Relaxed structures: monolayer ZrSe3 on CuZn(110)

The learned potential PET-MAD placed the sheet on the contact. DFT then relaxed the sheet and the contact's outer planes.

The sheet on a slab of the contact (Cu72Se42Zn72Zr14), relaxed in r2SCAN+rVV10:
200
Lattice="-7.5221 5.4483 0 -11.2832 -10.8965 0 0 0 33.438" pbc="T T F"
Zn -10.813 -8.853 7.08
Zn -13.634 -8.399 7.08
Zn -7.052 -5.221 7.08
Zn -9.873 -4.767 7.08
Zn -12.694 -4.313 7.08
Zn -15.514 -3.859 7.08
Zn -3.291 -1.589 7.08
Zn -6.112 -1.135 7.08
Zn -8.932 -0.681 7.08
Zn -11.753 -0.227 7.08
Zn -5.171 2.951 7.08
Zn -7.992 3.405 7.08
Cu -8.932 -7.037 7.41
Cu -11.753 -6.583 7.41
Cu -14.574 -6.129 7.41
Cu -17.395 -5.675 7.41
Cu -5.171 -3.405 7.41
Cu -7.992 -2.951 7.41
Cu -10.813 -2.497 7.41
Cu -13.634 -2.043 7.41
Cu -1.41 0.227 7.41
Cu -4.231 0.681 7.41
Cu -7.052 1.135 7.41
Cu -9.873 1.589 7.41
Cu -9.403 -9.08 9.185
Cu -12.223 -8.626 9.185
Cu -5.642 -5.448 9.185
Cu -8.462 -4.994 9.185
Cu -11.283 -4.54 9.185
Cu -14.104 -4.086 9.185
Cu -1.88 -1.816 9.185
Cu -4.701 -1.362 9.185
Cu -7.522 -0.908 9.185
Cu -10.343 -0.454 9.185
Cu -3.761 2.724 9.185
Cu -6.582 3.178 9.185
Zn -7.522 -7.264 9.47
Zn -10.343 -6.81 9.47
Zn -13.164 -6.356 9.47
Zn -15.984 -5.902 9.47
Zn -3.761 -3.632 9.47
Zn -6.582 -3.178 9.47
Zn -9.403 -2.724 9.47
Zn -12.223 -2.27 9.47
Zn 0 0 9.47
Zn -2.821 0.454 9.47
Zn -5.642 0.908 9.47
Zn -8.462 1.362 9.47
Zn -10.813 -8.853 11.28
Zn -13.634 -8.399 11.28
Zn -7.052 -5.221 11.28
Zn -9.873 -4.767 11.28
Zn -12.694 -4.313 11.28
Zn -15.514 -3.859 11.28
Zn -3.291 -1.589 11.28
Zn -6.112 -1.135 11.28
Zn -8.932 -0.681 11.28
Zn -11.753 -0.227 11.28
Zn -5.171 2.951 11.28
Zn -7.992 3.405 11.28
Cu -8.932 -7.037 11.577
Cu -11.753 -6.583 11.577
Cu -14.574 -6.129 11.577
Cu -17.395 -5.675 11.577
Cu -5.171 -3.405 11.577
Cu -7.992 -2.951 11.577
Cu -10.813 -2.497 11.577
Cu -13.634 -2.043 11.577
Cu -1.41 0.227 11.577
Cu -4.231 0.681 11.577
Cu -7.052 1.135 11.577
Cu -9.873 1.589 11.577
Cu -9.403 -9.08 13.351
Cu -12.223 -8.626 13.351
Cu -5.642 -5.448 13.351
Cu -8.462 -4.994 13.351
Cu -11.283 -4.54 13.351
Cu -14.104 -4.086 13.351
Cu -1.88 -1.816 13.351
Cu -4.701 -1.362 13.351
Cu -7.522 -0.908 13.351
Cu -10.343 -0.454 13.351
Cu -3.761 2.724 13.351
Cu -6.582 3.178 13.351
Zn -7.522 -7.264 13.642
Zn -10.343 -6.81 13.642
Zn -13.164 -6.356 13.642
Zn -15.984 -5.902 13.642
Zn -3.761 -3.632 13.642
Zn -6.582 -3.178 13.642
Zn -9.403 -2.724 13.642
Zn -12.223 -2.27 13.642
Zn 0 0 13.642
Zn -2.821 0.454 13.642
Zn -5.642 0.908 13.642
Zn -8.462 1.362 13.642
Zn -10.813 -8.853 15.442
Zn -13.634 -8.399 15.442
Zn -7.052 -5.221 15.442
Zn -9.873 -4.767 15.442
Zn -12.694 -4.313 15.442
Zn -15.514 -3.859 15.442
Zn -3.291 -1.589 15.442
Zn -6.112 -1.135 15.442
Zn -8.932 -0.681 15.442
Zn -11.753 -0.227 15.442
Zn -5.171 2.951 15.442
Zn -7.992 3.405 15.442
Cu -8.932 -7.037 15.729
Cu -11.753 -6.583 15.729
Cu -14.574 -6.129 15.729
Cu -17.395 -5.675 15.729
Cu -5.171 -3.405 15.729
Cu -7.992 -2.951 15.729
Cu -10.813 -2.497 15.729
Cu -13.634 -2.043 15.729
Cu -1.41 0.227 15.729
Cu -4.231 0.681 15.729
Cu -7.052 1.135 15.729
Cu -9.873 1.589 15.729
Cu -7.515 -0.917 17.41
Cu -10.352 -0.435 17.42
Cu -12.21 -8.606 17.515
Cu -5.643 -5.38 17.536
Cu -8.481 -4.949 17.549
Cu -11.32 -4.551 17.497
Cu -14.066 -4.074 17.467
Cu -16.944 -3.655 17.53
Cu -4.697 -1.423 17.522
Cu -3.789 2.714 17.451
Cu -6.536 3.193 17.512
Cu -9.391 3.578 17.553
Zn -7.508 -7.235 17.73
Zn -10.338 -6.816 17.712
Zn -13.206 -6.384 17.739
Zn -15.935 -5.872 17.729
Zn -6.593 -3.145 17.736
Zn -0.015 -0.002 17.708
Zn -2.836 0.422 17.738
Zn -11.273 1.794 17.719
Zn -9.413 -2.671 17.766
Zn -12.207 -2.217 17.757
Zn -5.654 0.857 17.754
Zn -8.444 1.315 17.775
Se -12.718 -4.703 19.906
Se -5.317 3.288 19.937
Se -12.787 -7.618 20.02
Se -16.506 -4.765 20.032
Se -8.925 -4.771 20.048
Se -5.253 -2.061 20.05
Se -8.971 -7.439 20.056
Se -5.233 -4.83 20.07
Se -1.547 0.541 20.087
Se -9.083 3.367 20.066
Se -8.991 -2.076 20.187
Se -12.683 -2.006 20.214
Se -9.016 0.637 20.165
Se -5.328 0.62 20.221
Zr -10.89 -8.897 21.596
Zr -14.617 -3.422 21.596
Zr -3.397 1.999 21.617
Zr -10.852 -3.458 21.665
Zr -7.096 -3.444 21.669
Zr -10.911 2.012 21.661
Zr -7.174 2.032 21.676
Se -14.648 -6.164 22.566
Se -10.882 -6.169 22.589
Se -7.113 -6.158 22.648
Se -7.138 4.739 22.605
Se -10.877 -0.708 22.696
Se -7.134 -0.721 22.7
Se -3.387 -0.721 22.66
Se -16.526 -3.431 23.548
Se -12.767 -8.896 23.559
Se -12.775 -3.454 23.591
Se -8.996 -3.447 23.636
Se -9.027 2.014 23.645
Se -5.248 2.027 23.605
Se -5.243 -3.438 23.654
Zr -16.523 -6.154 24.58
Zr -12.773 -6.171 24.575
Zr -9.014 -6.168 24.613
Zr -1.484 -0.71 24.626
Zr -12.77 -0.72 24.659
Zr -9.008 -0.717 24.687
Zr -5.248 -0.71 24.67
Se -10.868 -10.395 26.19
Se -14.649 -7.36 26.176
Se -10.907 -7.376 26.183
Se -14.643 -4.961 26.172
Se -10.907 -4.978 26.191
Se -7.149 -4.98 26.233
Se -14.672 -1.931 26.225
Se -3.347 -1.897 26.248
Se -3.346 0.503 26.236
Se -7.106 3.551 26.2
Se -10.901 -1.928 26.263
Se -7.119 -1.907 26.282
Se -10.902 0.472 26.276
Se -7.122 0.495 26.27
